Relaxed crystal structures

YbHgSn (P63mc), relaxed in r2SCAN:
{"group": "P6_3mc", "cell": {"a": 4.826, "c": 7.649}, "sites": [["Yb", "2a", 0, 0, 0], ["Hg", "2b", "1/3", "2/3", 0.1843], ["Sn", "2b", "1/3", "2/3", 0.7825]]}

CaMgSn (Pnma), relaxed in r2SCAN:
{"group": "Pnma", "cell": {"a": 7.871, "b": 4.695, "c": 8.745}, "sites": [["Ca", "4c", 0.0188, 0.25, 0.6837], ["Mg", "4c", 0.1432, 0.25, 0.0634], ["Sn", "4c", 0.2664, 0.25, 0.3848]]}

CsTlSn (P-43m), relaxed in r2SCAN:
{"group": "P-43m", "cell": {"a": 8.313}, "sites": [["Cs", "3c", 0, 0.5, 0.5], ["Cs", "1b", 0.5, 0.5, 0.5], ["Tl", "4e", 0.8464, 0.8464, 0.8464], ["Sn", "4e", 0.2008, 0.2008, 0.2008]]}

WRuSn (F-43m), relaxed in r2SCAN:
{"group": "F-43m", "cell": {"a": 6.082}, "sites": [["W", "4a", 0, 0, 0], ["Ru", "4c", 0.25, 0.25, 0.25], ["Sn", "4b", 0.5, 0.5, 0.5]]}

TaRhSn (P63/mmc), relaxed in r2SCAN:
{"group": "P6_3/mmc", "cell": {"a": 4.605, "c": 5.605}, "sites": [["Ta", "2a", 0, 0, 0], ["Rh", "2c", "1/3", "2/3", 0.25], ["Sn", "2d", "1/3", "2/3", 0.75]]}

TaRhSn (P-62m), relaxed in r2SCAN:
{"group": "P-62m", "cell": {"a": 7.7, "c": 3.019}, "sites": [["Ta", "3g", 0.6294, 0, 0.5], ["Sn", "3f", 0.2906, 0, 0], ["Rh", "2c", "1/3", "2/3", 0], ["Rh", "1b", 0, 0, 0.5]]}
